Relaxed surfaces of HfSc2Al2C4 (R-3m)

Miller indices refer to the conventional cell with roughly a = 3.3 Å, c = 31.9 Å. A slab's termination, or an adsorbate's site, needn't be the most stable one. Unless it was free, the lattice is the bulk crystal's, which may come from another functional.

A (0001) slab (2 Al, 4 C, 1 Hf and 2 Sc atoms), relaxed in RPBE:
9
Lattice="3.3795 0 0 -1.6898 2.9268 0 0 0 24.5626" pbc="T T F"
Al 0 0 7.502
C 0 1.951 7.931
Sc 1.69 0.976 9.688
C 0 0 10.933
Hf 0 1.951 12.281
C 1.69 0.976 13.63
Sc 0 0 14.874
C 0 1.951 16.632
Al 1.69 0.976 17.061

A (0001) slab with C added as an adsorbate (6 Al, 13 C, 3 Hf and 6 Sc atoms), relaxed in RPBE with the first 18 atoms held:
28
Lattice="0 5.8535 0 -5.0693 2.9268 0 0 0 24.5626" pbc="T T F"
Al 0 0 6.252
Al -1.69 2.927 6.252
Al -3.38 5.854 6.252
C -3.38 1.951 6.681
C 0 1.951 6.681
C -1.69 4.878 6.681
Sc -1.69 0.976 8.438
Sc -3.38 3.902 8.438
Sc 0 3.902 8.438
C 0 0 9.683
C -1.69 2.927 9.683
C -3.38 5.854 9.683
Hf -3.38 1.951 11.031
Hf 0 1.951 11.031
Hf -1.69 4.878 11.031
C -1.69 0.976 12.38
C -3.38 3.902 12.38
C 0 3.902 12.38
Sc -5.045 2.941 13.644
Sc -1.69 2.899 13.644
Sc -3.404 5.867 13.644
C -1.69 4.878 15.087
C -3.38 1.951 15.471
C 0 1.951 15.471
Al -1.69 1.052 16.021
Al -3.446 3.864 16.021
Al -5.003 6.791 16.021
C -1.69 4.878 16.51
